Relaxed structures: F-43m SiGe(110) on R-3m NaInS2(10-14)

4 cells of SiGe(110) on 3 of NaInS2(10-14), with [1-10] along [20-2-1]; the film is strained by +3.3% and +1.0% in the plane and −1.2% along its normal. The learned potential PET-MAD placed the film on the substrate, for up to three pairs of terminations. DFT then relaxed up to 6 Å on each side of the interface, with the rest of the substrate held and the rest of the film rigid, and the same atoms of each slab alone.

The interface (Ge48H8In21Na21S42Si48), relaxed in r2SCAN+rVV10:
188
Lattice="0 7.9018 0 -11.4229 0 0 0 0 56" pbc="T T F"
S -9.515 6.941 7.094
S -5.707 6.941 7.094
S -1.899 6.941 7.094
Na -11.42 4.764 7.254
Na -7.612 4.764 7.254
Na -3.805 4.764 7.254
S -9.521 2.556 7.393
S -5.713 2.556 7.393
S -1.905 2.556 7.393
In -11.42 0.693 7.529
In -7.612 0.693 7.529
In -3.805 0.693 7.529
In -9.519 2.686 10.042
In -5.711 2.686 10.042
In -1.904 2.686 10.042
Na -9.519 6.601 10.003
Na -5.711 6.601 10.003
Na -1.904 6.601 10.003
S -7.615 0.837 10.065
S -3.807 0.837 10.065
S 0 0.837 10.065
S -7.615 4.488 10.133
S -3.808 4.488 10.133
S 0 4.488 10.133
S -9.519 2.686 12.701
S -5.711 2.686 12.701
S -1.904 2.686 12.701
Na -7.615 0.563 12.8
Na -3.808 0.563 12.8
Na 0 0.563 12.8
In -7.615 4.514 12.8
In -3.808 4.514 12.8
In 0 4.514 12.8
S -9.519 6.342 12.899
S -5.711 6.342 12.899
S -1.904 6.342 12.899
S -7.615 4.521 15.441
S -3.808 4.521 15.441
S 0 4.521 15.441
Na -9.519 2.398 15.54
Na -5.711 2.398 15.54
Na -1.904 2.398 15.54
In -9.519 6.348 15.54
In -5.711 6.348 15.54
In -1.904 6.348 15.54
S -7.615 0.275 15.639
S -3.808 0.275 15.639
S 0 0.275 15.639
S -9.519 6.355 18.181
S -5.711 6.355 18.181
S -1.904 6.355 18.181
In -7.615 0.281 18.28
In -3.808 0.281 18.28
In 0 0.281 18.28
Na -7.615 4.232 18.28
Na -3.808 4.232 18.28
Na 0 4.232 18.28
S -9.519 2.109 18.378
S -5.711 2.109 18.378
S -1.904 2.109 18.378
S -7.554 0.277 20.869
S -0.074 0.273 20.886
Na -9.486 6.054 20.893
S -3.78 0.296 21.015
In -9.495 2.105 20.984
In -5.702 2.072 20.98
In -1.877 2.144 20.952
S -7.431 3.927 21.042
S -0.11 3.925 21.172
Na -1.918 6.001 21.162
Na -5.713 6.094 21.315
S -3.771 3.751 21.745
S -9.506 2.075 23.435
S -9.448 5.805 23.478
In -7.706 4.033 23.618
Na -11.318 7.863 23.612
Na -3.674 0.037 23.849
In -11.139 3.998 23.908
S -6.1 5.94 24.232
S -6.225 2.073 24.273
S -1.693 2.038 24.498
In -3.507 3.9 24.495
S -1.726 5.856 24.475
Na -8.094 7.897 24.582
Ge -10.63 0.034 26.332
Ge -4.558 0.062 26.462
Si -6.018 1.95 26.501
Ge -10.866 3.956 26.535
Si -5.971 6.04 26.461
Si -0.693 6.016 26.54
Si -0.705 1.917 26.566
Ge -4.802 3.983 26.75
Ge -7.8 1.987 28.203
Si -9.184 3.983 28.245
Ge -7.78 5.972 28.173
Si -9.243 0.022 28.283
Ge -2.104 1.958 28.486
Ge -2.098 6.007 28.465
Si -3.506 0.034 28.55
Si -3.373 3.983 28.593
Si -6.383 2.003 30.241
Si -6.387 5.953 30.234
Ge -10.571 0.026 30.298
Si -0.551 2.003 30.313
Ge -10.565 3.985 30.263
Si -0.558 5.959 30.309
Ge -4.991 0.025 30.373
Ge -4.973 3.981 30.356
Si -9.177 0.029 32.235
Si -3.466 0.029 32.235
Ge -7.765 2.004 32.235
Ge -2.054 2.004 32.235
Si -9.177 3.979 32.235
Si -3.466 3.979 32.235
Ge -7.765 5.955 32.235
Ge -2.054 5.955 32.235
Ge -10.621 0.029 34.167
Ge -4.91 0.029 34.167
Si -6.322 2.004 34.167
Si -0.61 2.004 34.167
Ge -10.621 3.98 34.167
Ge -4.91 3.98 34.167
Si -6.322 5.955 34.167
Si -0.61 5.955 34.167
Si -9.177 0.029 36.099
Si -3.466 0.029 36.099
Ge -7.765 2.004 36.099
Ge -2.054 2.004 36.099
Si -9.177 3.979 36.099
Si -3.466 3.979 36.099
Ge -7.765 5.955 36.099
Ge -2.054 5.955 36.099
Ge -10.621 0.029 38.031
Ge -4.91 0.029 38.031
Si -6.322 2.004 38.031
Si -0.61 2.004 38.031
Ge -10.621 3.98 38.031
Ge -4.91 3.98 38.031
Si -6.322 5.955 38.031
Si -0.61 5.955 38.031
Si -9.177 0.029 39.962
Si -3.466 0.029 39.962
Ge -7.765 2.004 39.963
Ge -2.054 2.004 39.963
Si -9.177 3.979 39.962
Si -3.466 3.979 39.962
Ge -7.765 5.955 39.963
Ge -2.054 5.955 39.963
Ge -10.621 0.029 41.895
Ge -4.91 0.029 41.895
Si -6.322 2.004 41.894
Si -0.61 2.004 41.894
Ge -10.621 3.98 41.895
Ge -4.91 3.98 41.895
Si -6.322 5.955 41.894
Si -0.61 5.955 41.894
Si -9.177 0.032 43.827
Si -3.466 0.032 43.827
Ge -7.762 2.007 43.825
Ge -2.05 2.007 43.825
Si -9.177 3.983 43.827
Si -3.466 3.983 43.827
Ge -7.762 5.958 43.825
Ge -2.05 5.958 43.825
Ge -10.623 0.034 45.755
Ge -4.912 0.034 45.755
Si -6.311 2.01 45.755
Si -0.6 2.01 45.755
Ge -10.623 3.985 45.755
Ge -4.912 3.985 45.755
Si -6.311 5.961 45.755
Si -0.6 5.961 45.755
Si -9.148 0.039 47.641
Si -3.437 0.039 47.641
Ge -7.794 2.014 47.626
Ge -2.083 2.014 47.626
Si -9.148 3.99 47.641
Si -3.437 3.99 47.641
Ge -7.794 5.965 47.626
Ge -2.083 5.965 47.626
H -9.963 0.041 48.894
H -4.251 0.041 48.894
H -6.959 2.016 48.917
H -1.247 2.016 48.917
H -9.963 3.991 48.894
H -4.251 3.991 48.894
H -6.959 5.966 48.917
H -1.247 5.966 48.917

The strained slab of F-43m SiGe(110) alone (Ge48H8Si48), relaxed in r2SCAN+rVV10:
104
Lattice="0 7.9018 0 -11.4229 0 0 0 0 35.84" pbc="T T F"
Ge -10.452 0.023 6.602
Ge -4.741 0.024 6.601
Ge -10.452 3.975 6.603
Ge -4.741 3.974 6.602
Si -5.905 1.999 7.329
Si -0.194 1.999 7.329
Si -5.905 5.95 7.329
Si -0.194 5.95 7.329
Si -9.179 0.023 8.685
Si -3.467 0.023 8.685
Ge -7.801 1.998 8.715
Ge -2.089 1.998 8.717
Si -9.179 3.974 8.686
Si -3.467 3.974 8.685
Ge -7.801 5.949 8.715
Ge -2.089 5.949 8.717
Ge -10.571 0.023 10.649
Ge -4.859 0.023 10.649
Si -6.275 1.998 10.647
Si -0.563 1.998 10.649
Ge -10.571 3.974 10.65
Ge -4.859 3.974 10.649
Si -6.275 5.95 10.647
Si -0.564 5.95 10.648
Si -9.138 0.022 12.593
Si -3.427 0.022 12.593
Ge -7.726 1.998 12.593
Ge -2.014 1.998 12.593
Si -9.138 3.973 12.593
Si -3.427 3.973 12.593
Ge -7.726 5.948 12.593
Ge -2.014 5.948 12.593
Ge -10.582 0.022 14.525
Ge -4.87 0.022 14.525
Si -6.282 1.997 14.525
Si -0.571 1.997 14.525
Ge -10.582 3.973 14.525
Ge -4.87 3.973 14.525
Si -6.282 5.948 14.525
Si -0.571 5.948 14.525
Si -9.138 0.022 16.456
Si -3.427 0.022 16.456
Ge -7.726 1.998 16.457
Ge -2.014 1.998 16.457
Si -9.138 3.973 16.456
Si -3.427 3.973 16.456
Ge -7.726 5.948 16.457
Ge -2.014 5.948 16.457
Ge -10.582 0.022 18.389
Ge -4.87 0.022 18.389
Si -6.282 1.997 18.388
Si -0.571 1.997 18.388
Ge -10.582 3.973 18.389
Ge -4.87 3.973 18.389
Si -6.282 5.948 18.388
Si -0.571 5.948 18.388
Si -9.138 0.022 20.32
Si -3.427 0.022 20.32
Ge -7.726 1.998 20.321
Ge -2.014 1.998 20.321
Si -9.138 3.973 20.32
Si -3.427 3.973 20.32
Ge -7.726 5.948 20.321
Ge -2.014 5.948 20.321
Ge -10.582 0.022 22.253
Ge -4.87 0.022 22.253
Si -6.282 1.997 22.252
Si -0.571 1.997 22.252
Ge -10.582 3.973 22.253
Ge -4.87 3.973 22.253
Si -6.282 5.948 22.252
Si -0.571 5.948 22.252
Si -9.138 0.025 24.184
Si -3.426 0.025 24.184
Ge -7.722 2 24.183
Ge -2.011 2 24.183
Si -9.138 3.976 24.184
Si -3.426 3.976 24.184
Ge -7.722 5.951 24.183
Ge -2.011 5.951 24.183
Ge -10.584 0.027 26.113
Ge -4.872 0.027 26.113
Si -6.272 2.003 26.113
Si -0.561 2.003 26.113
Ge -10.584 3.978 26.113
Ge -4.872 3.978 26.113
Si -6.272 5.954 26.113
Si -0.561 5.954 26.113
Si -9.109 0.032 27.999
Si -3.397 0.032 27.999
Ge -7.755 2.007 27.983
Ge -2.043 2.007 27.983
Si -9.109 3.983 27.999
Si -3.397 3.983 27.999
Ge -7.755 5.959 27.983
Ge -2.043 5.959 27.983
H -9.923 0.034 29.251
H -4.212 0.034 29.251
H -6.919 2.009 29.275
H -1.208 2.009 29.275
H -9.923 3.985 29.251
H -4.212 3.985 29.251
H -6.919 5.96 29.275
H -1.208 5.96 29.275
